Relaxed surfaces of Fe2RhBO6 (P212121)

Miller indices refer to the conventional cell with roughly a = 10.1 Å, b = 8.6 Å, c = 4.5 Å. A slab's termination, or an adsorbate's site, needn't be the most stable one. Unless it was free, the lattice is the bulk crystal's, which may come from another functional.

A (100) slab with OH added as an adsorbate (B8Fe16HO49Rh8, net moment 3 μB), relaxed in r2SCAN+U with the first 28 atoms held:
82
Lattice="-8.9643 0 0 -4.4821 -8.5789 0 0 0 23.7348" pbc="T T F"
O -8.915 -3.622 5.939
O -4.433 -3.622 5.939
O -9.052 -0.628 5.936
O -4.57 -0.628 5.937
O -9.069 -6.425 6.472
O -4.586 -6.425 6.472
Fe -9.779 -2.17 6.566
Fe -5.296 -2.17 6.566
Fe -12.495 -8.089 6.868
Fe -8.013 -8.089 6.868
Rh -7.884 -4.866 6.942
Rh -3.401 -4.866 6.942
O -6.809 -3.271 7.663
O -2.326 -3.271 7.663
O -11.162 -6.464 7.795
B -9.737 -6.459 7.77
O -6.68 -6.464 7.794
B -5.255 -6.46 7.769
O -6.872 -0.907 7.76
O -2.39 -0.907 7.761
O -8.899 -2.12 8.407
B -7.454 -2.109 8.385
O -4.417 -2.121 8.407
B -2.972 -2.109 8.385
O -9.106 -7.617 8.509
O -4.625 -7.617 8.509
O -9.02 -5.253 8.504
O -4.538 -5.253 8.504
Rh -10.042 -3.664 9.256
Rh -5.559 -3.661 9.252
Fe -5.606 -0.521 9.37
Fe -1.117 -0.523 9.367
Fe -12.172 -6.459 9.706
Fe -7.697 -6.46 9.71
O -6.842 -2.168 9.774
O -2.357 -2.166 9.773
O -11.24 -7.962 10.312
O -6.756 -7.964 10.317
O -11.095 -5.036 10.264
O -6.616 -5.036 10.253
O -8.942 -3.677 10.927
O -4.457 -3.664 10.922
O -9.083 -0.752 10.981
O -4.597 -0.744 10.977
O -4.348 -6.467 11.448
O -8.848 -6.454 11.46
Fe -8.006 -2.179 11.528
Fe -3.51 -2.162 11.514
Fe -10.096 -4.821 11.882
Fe -5.613 -4.812 11.859
Rh -10.127 -7.947 11.983
Rh -5.648 -7.949 11.98
O -6.597 -3.318 12.723
O -2.109 -3.314 12.713
O -6.676 -0.95 12.726
O -2.204 -0.951 12.743
O -6.79 -6.411 12.829
B -3.733 -6.389 12.837
O -11.252 -6.411 12.868
B -8.237 -6.394 12.852
O -4.344 -5.189 13.424
O -8.801 -5.182 13.47
B -5.973 -2.166 13.464
O -4.55 -2.163 13.455
B -1.483 -2.159 13.471
O -9.025 -2.143 13.453
O -8.884 -7.563 13.559
O -4.387 -7.548 13.561
Fe -3.25 -3.787 14.319
Rh -3.327 -0.564 14.312
Rh -7.797 -0.528 14.283
Fe -7.671 -3.826 14.388
Fe -5.901 -6.464 14.665
Fe -10.326 -6.435 14.715
O -2.168 -2.156 14.764
O -6.658 -2.117 14.758
O -11.251 -5.017 15.217
O -11.188 -7.981 15.26
O -6.661 -7.971 15.276
O -6.535 -4.879 15.269
O -9.211 -6.465 16.109
H -9.673 -6.782 16.896

A (100) slab with OH added as an adsorbate (B8Fe16HO49Rh8, net moment 1 μB), relaxed in r2SCAN+U with the first 28 atoms held:
82
Lattice="-8.9643 0 0 -4.4821 -8.5789 0 0 0 23.7348" pbc="T T F"
O -8.915 -3.622 5.939
O -4.433 -3.622 5.939
O -9.052 -0.628 5.936
O -4.57 -0.628 5.937
O -9.069 -6.425 6.472
O -4.586 -6.425 6.472
Fe -9.779 -2.17 6.566
Fe -5.296 -2.17 6.566
Fe -12.495 -8.089 6.868
Fe -8.013 -8.089 6.868
Rh -7.884 -4.866 6.942
Rh -3.401 -4.866 6.942
O -6.809 -3.271 7.663
O -2.326 -3.271 7.663
O -11.162 -6.464 7.795
B -9.737 -6.459 7.77
O -6.68 -6.464 7.794
B -5.255 -6.46 7.769
O -6.872 -0.907 7.76
O -2.39 -0.907 7.761
O -8.899 -2.12 8.407
B -7.454 -2.109 8.385
O -4.417 -2.121 8.407
B -2.972 -2.109 8.385
O -9.106 -7.617 8.509
O -4.625 -7.617 8.509
O -9.02 -5.253 8.504
O -4.538 -5.253 8.504
Rh -10.042 -3.665 9.256
Rh -5.56 -3.661 9.252
Fe -5.603 -0.523 9.378
Fe -1.119 -0.521 9.36
Fe -12.169 -6.462 9.704
Fe -7.702 -6.456 9.713
O -6.843 -2.168 9.775
O -2.357 -2.167 9.773
O -11.23 -7.958 10.323
O -6.763 -7.964 10.31
O -11.096 -5.034 10.26
O -6.62 -5.033 10.253
O -8.953 -3.686 10.932
O -4.457 -3.663 10.924
O -4.6 -0.753 10.99
O -9.081 -0.749 10.968
O -4.354 -6.473 11.428
O -8.847 -6.46 11.474
Fe -8.015 -2.187 11.521
Fe -3.503 -2.165 11.508
Fe -10.115 -4.832 11.894
Fe -5.611 -4.815 11.858
Rh -5.651 -7.951 11.966
Rh -10.124 -7.941 12.001
O -6.598 -3.315 12.728
O -2.111 -3.311 12.721
O -6.674 -0.944 12.746
O -2.211 -0.95 12.725
O -11.245 -6.402 12.838
O -6.79 -6.408 12.833
B -3.712 -6.389 12.808
B -8.24 -6.401 12.869
O -4.335 -5.2 13.405
O -9.02 -2.111 13.416
O -4.383 -7.563 13.535
O -8.808 -5.178 13.48
B -5.983 -2.167 13.47
O -4.562 -2.163 13.49
B -1.479 -2.155 13.459
O -8.88 -7.556 13.583
Fe -3.279 -3.759 14.338
Rh -3.301 -0.555 14.311
Rh -7.81 -0.536 14.305
Fe -7.648 -3.87 14.398
Fe -5.852 -6.459 14.649
O -6.701 -2.123 14.764
O -2.138 -2.137 14.758
Fe -10.273 -6.356 14.922
O -6.626 -7.963 15.253
O -11.354 -7.924 15.298
O -11.366 -4.947 15.32
O -6.447 -4.857 15.258
O -8.966 -6.288 16.205
H -9.187 -5.839 17.026

A (100) slab with OH added as an adsorbate (B8Fe16HO49Rh8, net moment 1 μB), relaxed in r2SCAN+U with the first 28 atoms held:
82
Lattice="-8.9643 0 0 -4.4821 -8.5789 0 0 0 23.7348" pbc="T T F"
O -8.915 -3.622 5.939
O -4.433 -3.622 5.939
O -9.052 -0.628 5.936
O -4.57 -0.628 5.937
O -9.069 -6.425 6.472
O -4.586 -6.425 6.472
Fe -9.779 -2.17 6.566
Fe -5.296 -2.17 6.566
Fe -12.495 -8.089 6.868
Fe -8.013 -8.089 6.868
Rh -7.884 -4.866 6.942
Rh -3.401 -4.866 6.942
O -6.809 -3.271 7.663
O -2.326 -3.271 7.663
O -11.162 -6.464 7.795
B -9.737 -6.459 7.77
O -6.68 -6.464 7.794
B -5.255 -6.46 7.769
O -6.872 -0.907 7.76
O -2.39 -0.907 7.761
O -8.899 -2.12 8.407
B -7.454 -2.109 8.385
O -4.417 -2.121 8.407
B -2.972 -2.109 8.385
O -9.106 -7.617 8.509
O -4.625 -7.617 8.509
O -9.02 -5.253 8.504
O -4.538 -5.253 8.504
Rh -10.041 -3.661 9.252
Rh -5.563 -3.658 9.254
Fe -5.606 -0.528 9.385
Fe -1.106 -0.528 9.367
Fe -12.168 -6.465 9.705
Fe -7.696 -6.466 9.706
O -6.844 -2.167 9.777
O -2.359 -2.167 9.774
O -6.626 -5.032 10.246
O -11.226 -7.96 10.326
O -6.75 -7.969 10.316
O -11.103 -5.026 10.256
O -8.948 -3.666 10.921
O -4.472 -3.654 10.931
O -9.077 -0.757 10.979
O -4.609 -0.755 11.006
O -8.851 -6.477 11.435
O -4.341 -6.491 11.414
Fe -3.501 -2.167 11.508
Fe -8.023 -2.192 11.587
Fe -10.106 -4.801 11.871
Fe -5.657 -4.782 11.869
Rh -5.643 -7.954 11.972
Rh -10.126 -7.937 12.01
O -2.113 -3.297 12.748
O -2.241 -0.93 12.738
O -11.233 -6.371 12.843
B -8.232 -6.39 12.821
O -6.78 -6.404 12.807
B -3.713 -6.366 12.781
O -6.646 -3.315 12.764
O -6.675 -0.937 12.787
O -4.34 -5.177 13.335
O -8.788 -5.16 13.384
B -6.027 -2.207 13.511
O -4.597 -2.185 13.532
B -1.498 -2.124 13.492
O -9.046 -2.036 13.456
O -8.88 -7.519 13.579
O -4.355 -7.546 13.55
Fe -3.374 -3.711 14.332
Rh -3.34 -0.524 14.315
Rh -7.761 -0.5 14.355
Fe -5.806 -6.455 14.613
Fe -7.71 -3.985 14.644
Fe -10.335 -6.169 14.816
O -6.747 -2.14 14.808
O -2.182 -2.119 14.779
O -11.207 -7.855 15.276
O -6.739 -7.867 15.266
O -2.648 -4.997 15.336
O -6.24 -4.825 15.254
O -8.962 -5.054 15.809
H -9.065 -4.894 16.75

A (100) slab with OH added as an adsorbate (B8Fe16HO49Rh8, net moment 1 μB), relaxed in r2SCAN+U with the first 28 atoms held:
82
Lattice="-8.9643 0 0 -4.4821 -8.5789 0 0 0 23.7348" pbc="T T F"
O -8.915 -3.622 5.939
O -4.433 -3.622 5.939
O -9.052 -0.628 5.936
O -4.57 -0.628 5.937
O -9.069 -6.425 6.472
O -4.586 -6.425 6.472
Fe -9.779 -2.17 6.566
Fe -5.296 -2.17 6.566
Fe -12.495 -8.089 6.868
Fe -8.013 -8.089 6.868
Rh -7.884 -4.866 6.942
Rh -3.401 -4.866 6.942
O -6.809 -3.271 7.663
O -2.326 -3.271 7.663
O -11.162 -6.464 7.795
B -9.737 -6.459 7.77
O -6.68 -6.464 7.794
B -5.255 -6.46 7.769
O -6.872 -0.907 7.76
O -2.39 -0.907 7.761
O -8.899 -2.12 8.407
B -7.454 -2.109 8.385
O -4.417 -2.121 8.407
B -2.972 -2.109 8.385
O -9.106 -7.617 8.509
O -4.625 -7.617 8.509
O -9.02 -5.253 8.504
O -4.538 -5.253 8.504
Rh -10.042 -3.662 9.252
Rh -5.563 -3.658 9.254
Fe -5.607 -0.526 9.384
Fe -1.105 -0.529 9.366
Fe -12.171 -6.464 9.704
Fe -7.695 -6.467 9.704
O -6.844 -2.167 9.777
O -2.359 -2.167 9.774
O -6.628 -5.031 10.245
O -11.227 -7.958 10.326
O -6.749 -7.97 10.316
O -11.105 -5.025 10.255
O -8.948 -3.666 10.923
O -4.474 -3.653 10.933
O -9.076 -0.759 10.979
O -4.611 -0.753 11.007
O -8.851 -6.478 11.434
O -4.344 -6.489 11.417
Fe -3.499 -2.164 11.504
Fe -8.021 -2.191 11.583
Fe -10.104 -4.806 11.867
Fe -5.664 -4.779 11.869
Rh -5.642 -7.957 11.971
Rh -10.128 -7.937 12.01
O -2.235 -0.938 12.739
O -11.239 -6.365 12.847
B -8.231 -6.398 12.82
O -6.781 -6.407 12.802
B -3.719 -6.364 12.784
O -6.648 -3.306 12.758
O -2.108 -3.304 12.751
O -6.677 -0.931 12.784
O -4.352 -5.176 13.341
O -8.792 -5.176 13.395
B -6.029 -2.203 13.505
O -4.597 -2.183 13.527
B -1.492 -2.13 13.496
O -9.04 -2.044 13.467
O -8.877 -7.529 13.576
O -4.357 -7.543 13.552
Fe -3.382 -3.705 14.321
Rh -3.338 -0.53 14.312
Rh -7.752 -0.487 14.359
Fe -5.819 -6.449 14.612
Fe -7.751 -3.949 14.645
Fe -10.342 -6.136 14.809
O -6.74 -2.128 14.805
O -2.179 -2.127 14.781
O -6.309 -4.836 15.244
O -6.74 -7.871 15.261
O -11.206 -7.834 15.275
O -2.68 -4.993 15.348
O -9.062 -4.907 15.833
H -9.549 -4.454 16.532

A (100) slab with OH added as an adsorbate (B8Fe16HO49Rh8, net moment 1 μB), relaxed in r2SCAN+U with the first 28 atoms held:
82
Lattice="-8.9643 0 0 -4.4821 -8.5789 0 0 0 23.7348" pbc="T T F"
O -8.915 -3.622 5.939
O -4.433 -3.622 5.939
O -9.052 -0.628 5.936
O -4.57 -0.628 5.937
O -9.069 -6.425 6.472
O -4.586 -6.425 6.472
Fe -9.779 -2.17 6.566
Fe -5.296 -2.17 6.566
Fe -12.495 -8.089 6.868
Fe -8.013 -8.089 6.868
Rh -7.884 -4.866 6.942
Rh -3.401 -4.866 6.942
O -6.809 -3.271 7.663
O -2.326 -3.271 7.663
O -11.162 -6.464 7.795
B -9.737 -6.459 7.77
O -6.68 -6.464 7.794
B -5.255 -6.46 7.769
O -6.872 -0.907 7.76
O -2.39 -0.907 7.761
O -8.899 -2.12 8.407
B -7.454 -2.109 8.385
O -4.417 -2.121 8.407
B -2.972 -2.109 8.385
O -9.106 -7.617 8.509
O -4.625 -7.617 8.509
O -9.02 -5.253 8.504
O -4.538 -5.253 8.504
Rh -10.042 -3.662 9.252
Rh -5.562 -3.658 9.254
Fe -5.608 -0.526 9.384
Fe -1.105 -0.529 9.366
Fe -12.171 -6.464 9.704
Fe -7.694 -6.468 9.704
O -6.844 -2.167 9.777
O -2.358 -2.167 9.774
O -6.629 -5.031 10.245
O -11.228 -7.958 10.326
O -6.748 -7.971 10.316
O -11.105 -5.026 10.254
O -8.948 -3.665 10.924
O -4.473 -3.653 10.933
O -9.076 -0.76 10.979
O -4.611 -0.752 11.007
O -8.851 -6.479 11.432
O -4.345 -6.489 11.417
Fe -3.499 -2.164 11.504
Fe -8.02 -2.191 11.582
Fe -10.104 -4.806 11.866
Fe -5.666 -4.778 11.869
Rh -5.642 -7.957 11.972
Rh -10.128 -7.936 12.01
O -2.233 -0.94 12.739
O -11.24 -6.364 12.847
B -8.231 -6.399 12.819
O -6.781 -6.408 12.8
B -3.722 -6.363 12.785
O -6.648 -3.303 12.754
O -2.108 -3.305 12.753
O -6.679 -0.929 12.784
O -4.355 -5.175 13.341
O -8.792 -5.178 13.392
B -6.029 -2.201 13.503
O -4.596 -2.182 13.524
B -1.491 -2.132 13.498
O -9.039 -2.048 13.471
O -8.877 -7.53 13.575
O -4.358 -7.542 13.553
Fe -3.385 -3.702 14.321
Rh -3.337 -0.53 14.311
Rh -7.75 -0.484 14.36
Fe -5.823 -6.446 14.612
Fe -7.761 -3.94 14.643
Fe -10.346 -6.129 14.807
O -6.738 -2.125 14.803
O -2.179 -2.127 14.784
O -6.324 -4.837 15.239
O -6.742 -7.869 15.261
O -11.207 -7.83 15.275
O -2.688 -4.992 15.348
O -9.084 -4.869 15.831
H -9.621 -4.385 16.466

A (100) slab with O added as an adsorbate (B8Fe16O49Rh8, net moment 4 μB), relaxed in r2SCAN+U with the first 28 atoms held:
81
Lattice="-8.9643 0 0 -4.4821 -8.5789 0 0 0 23.7348" pbc="T T F"
O -8.915 -3.622 5.939
O -4.433 -3.622 5.939
O -9.052 -0.628 5.936
O -4.57 -0.628 5.937
O -9.069 -6.425 6.472
O -4.586 -6.425 6.472
Fe -9.779 -2.17 6.566
Fe -5.296 -2.17 6.566
Fe -12.495 -8.089 6.868
Fe -8.013 -8.089 6.868
Rh -7.884 -4.866 6.942
Rh -3.401 -4.866 6.942
O -6.809 -3.271 7.663
O -2.326 -3.271 7.663
O -11.162 -6.464 7.795
B -9.737 -6.459 7.77
O -6.68 -6.464 7.794
B -5.255 -6.46 7.769
O -6.872 -0.907 7.76
O -2.39 -0.907 7.761
O -8.899 -2.12 8.407
B -7.454 -2.109 8.385
O -4.417 -2.121 8.407
B -2.972 -2.109 8.385
O -9.106 -7.617 8.509
O -4.625 -7.617 8.509
O -9.02 -5.253 8.504
O -4.538 -5.253 8.504
Rh -10.043 -3.663 9.258
Rh -5.558 -3.661 9.255
Fe -5.601 -0.523 9.37
Fe -1.122 -0.523 9.364
Fe -12.174 -6.459 9.703
Fe -7.698 -6.455 9.709
O -6.843 -2.168 9.775
O -2.359 -2.167 9.774
O -11.241 -7.962 10.306
O -6.76 -7.961 10.311
O -11.1 -5.033 10.26
O -6.616 -5.033 10.257
O -8.949 -3.682 10.934
O -4.458 -3.664 10.928
O -9.085 -0.752 10.976
O -4.593 -0.749 10.977
O -4.352 -6.464 11.441
O -8.848 -6.457 11.461
Fe -8.01 -2.183 11.515
Fe -3.509 -2.166 11.531
Fe -10.118 -4.825 11.889
Fe -5.611 -4.812 11.867
Rh -10.129 -7.945 11.977
Rh -5.65 -7.949 11.971
O -6.597 -3.308 12.729
O -2.099 -3.309 12.723
O -2.201 -0.95 12.74
O -6.674 -0.937 12.722
B -8.241 -6.398 12.849
O -6.796 -6.409 12.828
B -3.723 -6.39 12.828
O -11.246 -6.41 12.852
O -4.347 -5.205 13.436
O -4.391 -7.562 13.539
O -8.82 -5.19 13.474
B -5.968 -2.157 13.457
O -4.551 -2.152 13.46
B -1.479 -2.157 13.478
O -9.011 -2.119 13.459
O -8.895 -7.574 13.558
Rh -3.31 -0.56 14.314
Rh -7.782 -0.505 14.3
Fe -7.692 -3.82 14.381
Fe -3.227 -3.812 14.368
Fe -5.876 -6.44 14.657
Fe -10.214 -6.457 14.768
O -6.672 -2.092 14.753
O -2.152 -2.142 14.77
O -11.253 -5.034 15.248
O -6.642 -7.954 15.25
O -11.353 -7.84 15.263
O -6.555 -4.865 15.258
O -9.194 -6.522 15.993

A (100) slab with O added as an adsorbate (B8Fe16O49Rh8, net moment 2 μB), relaxed in r2SCAN+U with the first 28 atoms held:
81
Lattice="-8.9643 0 0 -4.4821 -8.5789 0 0 0 23.7348" pbc="T T F"
O -8.915 -3.622 5.939
O -4.433 -3.622 5.939
O -9.052 -0.628 5.936
O -4.57 -0.628 5.937
O -9.069 -6.425 6.472
O -4.586 -6.425 6.472
Fe -9.779 -2.17 6.566
Fe -5.296 -2.17 6.566
Fe -12.495 -8.089 6.868
Fe -8.013 -8.089 6.868
Rh -7.884 -4.866 6.942
Rh -3.401 -4.866 6.942
O -6.809 -3.271 7.663
O -2.326 -3.271 7.663
O -11.162 -6.464 7.795
B -9.737 -6.459 7.77
O -6.68 -6.464 7.794
B -5.255 -6.46 7.769
O -6.872 -0.907 7.76
O -2.39 -0.907 7.761
O -8.899 -2.12 8.407
B -7.454 -2.109 8.385
O -4.417 -2.121 8.407
B -2.972 -2.109 8.385
O -9.106 -7.617 8.509
O -4.625 -7.617 8.509
O -9.02 -5.253 8.504
O -4.538 -5.253 8.504
Rh -10.043 -3.664 9.257
Rh -5.559 -3.661 9.253
Fe -5.605 -0.52 9.372
Fe -1.118 -0.523 9.364
Fe -12.172 -6.46 9.707
Fe -7.698 -6.457 9.71
O -6.842 -2.168 9.774
O -2.358 -2.166 9.773
O -11.24 -7.961 10.314
O -6.754 -7.96 10.314
O -11.097 -5.035 10.264
O -6.615 -5.035 10.254
O -8.949 -3.681 10.93
O -4.456 -3.663 10.924
O -9.083 -0.753 10.978
O -4.597 -0.744 10.979
O -4.344 -6.466 11.449
O -8.85 -6.457 11.458
Fe -8.006 -2.186 11.516
Fe -3.51 -2.161 11.515
Fe -10.109 -4.825 11.89
Fe -5.608 -4.814 11.862
Rh -10.128 -7.942 11.988
Rh -5.647 -7.948 11.975
O -6.599 -3.316 12.72
O -2.106 -3.307 12.72
O -6.675 -0.945 12.728
O -2.208 -0.944 12.733
B -8.238 -6.394 12.848
O -6.79 -6.408 12.825
B -3.72 -6.389 12.838
O -11.244 -6.412 12.876
O -4.343 -5.197 13.432
O -9.021 -2.124 13.445
O -8.804 -5.176 13.456
B -5.975 -2.17 13.462
O -4.553 -2.164 13.462
B -1.483 -2.151 13.47
O -8.886 -7.558 13.558
O -4.387 -7.558 13.556
Fe -3.25 -3.776 14.338
Rh -3.323 -0.556 14.307
Rh -7.804 -0.533 14.282
Fe -7.679 -3.835 14.388
Fe -5.889 -6.452 14.661
Fe -10.274 -6.421 14.848
O -6.674 -2.118 14.753
O -2.156 -2.135 14.762
O -11.237 -7.987 15.268
O -6.677 -7.949 15.262
O -11.266 -4.977 15.252
O -6.536 -4.873 15.265
O -9.213 -6.384 16.06

A (100) slab with O added as an adsorbate (B8Fe16O49Rh8), relaxed in r2SCAN+U with the first 28 atoms held:
81
Lattice="-8.9643 0 0 -4.4821 -8.5789 0 0 0 23.7348" pbc="T T F"
O -8.915 -3.622 5.939
O -4.433 -3.622 5.939
O -9.052 -0.628 5.936
O -4.57 -0.628 5.937
O -9.069 -6.425 6.472
O -4.586 -6.425 6.472
Fe -9.779 -2.17 6.566
Fe -5.296 -2.17 6.566
Fe -12.495 -8.089 6.868
Fe -8.013 -8.089 6.868
Rh -7.884 -4.866 6.942
Rh -3.401 -4.866 6.942
O -6.809 -3.271 7.663
O -2.326 -3.271 7.663
O -11.162 -6.464 7.795
B -9.737 -6.459 7.77
O -6.68 -6.464 7.794
B -5.255 -6.46 7.769
O -6.872 -0.907 7.76
O -2.39 -0.907 7.761
O -8.899 -2.12 8.407
B -7.454 -2.109 8.385
O -4.417 -2.121 8.407
B -2.972 -2.109 8.385
O -9.106 -7.617 8.509
O -4.625 -7.617 8.509
O -9.02 -5.253 8.504
O -4.538 -5.253 8.504
Rh -10.043 -3.664 9.256
Rh -5.558 -3.661 9.254
Fe -5.606 -0.52 9.372
Fe -1.12 -0.522 9.362
Fe -12.174 -6.461 9.707
Fe -7.697 -6.456 9.71
O -6.842 -2.168 9.774
O -2.358 -2.167 9.773
O -11.24 -7.96 10.315
O -6.758 -7.96 10.31
O -11.098 -5.035 10.262
O -6.612 -5.036 10.258
O -8.946 -3.684 10.928
O -4.457 -3.664 10.927
O -9.078 -0.749 10.97
O -4.602 -0.747 10.982
O -8.85 -6.46 11.461
O -4.341 -6.462 11.453
Fe -8.009 -2.184 11.517
Fe -3.51 -2.161 11.518
Fe -10.11 -4.825 11.884
Fe -5.603 -4.819 11.867
Rh -10.13 -7.943 11.991
Rh -5.644 -7.949 11.969
O -6.593 -3.318 12.728
O -2.106 -3.31 12.715
O -6.676 -0.948 12.737
O -2.205 -0.948 12.722
B -8.235 -6.4 12.848
O -6.788 -6.41 12.825
B -3.718 -6.396 12.846
O -11.241 -6.408 12.878
O -9.014 -2.126 13.422
O -4.388 -7.569 13.546
O -8.804 -5.184 13.463
O -4.337 -5.205 13.451
B -5.969 -2.17 13.46
O -4.551 -2.162 13.468
B -1.476 -2.152 13.457
O -8.886 -7.563 13.561
Fe -3.233 -3.778 14.348
Rh -7.795 -0.551 14.314
Rh -3.309 -0.555 14.303
Fe -7.678 -3.843 14.383
Fe -5.875 -6.452 14.661
Fe -10.248 -6.391 14.821
O -6.676 -2.121 14.758
O -2.138 -2.129 14.753
O -6.652 -7.954 15.258
O -11.43 -7.889 15.305
O -11.218 -4.93 15.276
O -6.548 -4.881 15.272
O -9.25 -6.544 16.092

A (100) slab with O2H added as an adsorbate (B8Fe16HO50Rh8, net moment 1 μB), relaxed in r2SCAN+U with the first 28 atoms held:
83
Lattice="-8.9643 0 0 -4.4821 -8.5789 0 0 0 23.7348" pbc="T T F"
O -8.915 -3.622 5.939
O -4.433 -3.622 5.939
O -9.052 -0.628 5.936
O -4.57 -0.628 5.937
O -9.069 -6.425 6.472
O -4.586 -6.425 6.472
Fe -9.779 -2.17 6.566
Fe -5.296 -2.17 6.566
Fe -12.495 -8.089 6.868
Fe -8.013 -8.089 6.868
Rh -7.884 -4.866 6.942
Rh -3.401 -4.866 6.942
O -6.809 -3.271 7.663
O -2.326 -3.271 7.663
O -11.162 -6.464 7.795
B -9.737 -6.459 7.77
O -6.68 -6.464 7.794
B -5.255 -6.46 7.769
O -6.872 -0.907 7.76
O -2.39 -0.907 7.761
O -8.899 -2.12 8.407
B -7.454 -2.109 8.385
O -4.417 -2.121 8.407
B -2.972 -2.109 8.385
O -9.106 -7.617 8.509
O -4.625 -7.617 8.509
O -9.02 -5.253 8.504
O -4.538 -5.253 8.504
Rh -10.044 -3.66 9.255
Rh -5.559 -3.665 9.255
Fe -5.593 -0.524 9.362
Fe -1.125 -0.524 9.379
Fe -12.182 -6.459 9.711
Fe -7.688 -6.459 9.709
O -6.84 -2.168 9.772
O -2.362 -2.168 9.776
O -11.24 -7.965 10.309
O -6.747 -7.957 10.324
O -11.104 -5.033 10.255
O -6.612 -5.031 10.266
O -8.95 -3.665 10.931
O -4.467 -3.678 10.926
O -9.087 -0.751 10.992
O -4.596 -0.752 10.969
O -8.834 -6.479 11.429
O -4.365 -6.465 11.461
Fe -7.984 -2.165 11.493
Fe -3.534 -2.192 11.553
Fe -10.125 -4.796 11.876
Fe -5.617 -4.816 11.893
Rh -10.133 -7.953 11.966
Rh -5.645 -7.94 12.003
O -6.591 -3.291 12.714
O -2.145 -3.309 12.742
O -6.716 -0.935 12.722
O -11.266 -6.411 12.824
B -8.198 -6.386 12.799
O -6.761 -6.397 12.843
O -2.194 -0.936 12.761
B -3.752 -6.386 12.852
O -8.808 -5.195 13.387
O -4.305 -5.168 13.448
O -4.552 -2.055 13.42
O -8.861 -7.562 13.548
O -9.058 -2.178 13.496
B -1.524 -2.191 13.479
B -5.969 -2.124 13.46
O -4.406 -7.541 13.585
Fe -7.815 -3.722 14.292
Rh -7.81 -0.546 14.31
Rh -3.313 -0.534 14.326
Fe -10.325 -6.472 14.641
Fe -3.2 -3.905 14.586
Fe -5.811 -6.354 14.842
O -6.634 -2.122 14.757
O -2.226 -2.123 14.779
O -11.207 -7.915 15.277
O -6.803 -7.908 15.292
O -10.8 -4.852 15.256
O -6.854 -4.872 15.287
H -5.533 -4.173 15.917
O -4.512 -5.755 16.121
O -4.545 -4.307 16.097

A (100) slab with O2H added as an adsorbate (B8Fe16HO50Rh8, net moment 3 μB), relaxed in r2SCAN+U with the first 28 atoms held:
83
Lattice="-8.9643 0 0 -4.4821 -8.5789 0 0 0 23.7348" pbc="T T F"
O -8.915 -3.622 5.939
O -4.433 -3.622 5.939
O -9.052 -0.628 5.936
O -4.57 -0.628 5.937
O -9.069 -6.425 6.472
O -4.586 -6.425 6.472
Fe -9.779 -2.17 6.566
Fe -5.296 -2.17 6.566
Fe -12.495 -8.089 6.868
Fe -8.013 -8.089 6.868
Rh -7.884 -4.866 6.942
Rh -3.401 -4.866 6.942
O -6.809 -3.271 7.663
O -2.326 -3.271 7.663
O -11.162 -6.464 7.795
B -9.737 -6.459 7.77
O -6.68 -6.464 7.794
B -5.255 -6.46 7.769
O -6.872 -0.907 7.76
O -2.39 -0.907 7.761
O -8.899 -2.12 8.407
B -7.454 -2.109 8.385
O -4.417 -2.121 8.407
B -2.972 -2.109 8.385
O -9.106 -7.617 8.509
O -4.625 -7.617 8.509
O -9.02 -5.253 8.504
O -4.538 -5.253 8.504
Rh -10.043 -3.66 9.255
Rh -5.558 -3.664 9.252
Fe -5.59 -0.527 9.365
Fe -1.126 -0.524 9.372
Fe -12.173 -6.462 9.706
Fe -7.689 -6.461 9.706
O -6.838 -2.167 9.771
O -2.361 -2.167 9.775
O -11.229 -7.964 10.316
O -6.751 -7.96 10.321
O -11.097 -5.036 10.256
O -6.613 -5.034 10.263
O -8.946 -3.663 10.929
O -4.454 -3.672 10.917
O -4.594 -0.757 10.976
O -9.08 -0.747 10.981
O -8.819 -6.476 11.442
O -4.362 -6.463 11.448
Fe -7.983 -2.162 11.495
Fe -3.528 -2.189 11.566
Fe -10.119 -4.793 11.877
Fe -5.604 -4.804 11.869
Rh -10.124 -7.954 11.972
Rh -5.639 -7.947 11.992
O -6.587 -3.297 12.712
O -2.144 -3.316 12.746
O -6.708 -0.936 12.726
O -2.191 -0.946 12.749
O -11.257 -6.41 12.815
B -8.203 -6.384 12.816
B -3.738 -6.386 12.83
O -6.756 -6.411 12.867
O -8.8 -5.184 13.396
O -4.297 -5.17 13.43
O -4.549 -2.075 13.442
O -9.052 -2.178 13.479
B -1.522 -2.194 13.48
B -5.962 -2.133 13.467
O -8.856 -7.547 13.563
O -4.394 -7.538 13.567
Fe -7.815 -3.713 14.282
Rh -7.814 -0.547 14.305
Rh -3.283 -0.505 14.324
Fe -10.345 -6.48 14.647
Fe -3.215 -3.883 14.591
Fe -5.798 -6.295 14.668
O -6.646 -2.131 14.757
O -2.201 -2.123 14.783
O -11.212 -7.924 15.285
O -6.722 -7.929 15.272
O -10.847 -4.869 15.265
O -6.82 -4.867 15.291
H -5.618 -4.322 15.9
O -4.634 -5.914 16.027
O -4.585 -4.469 16.074
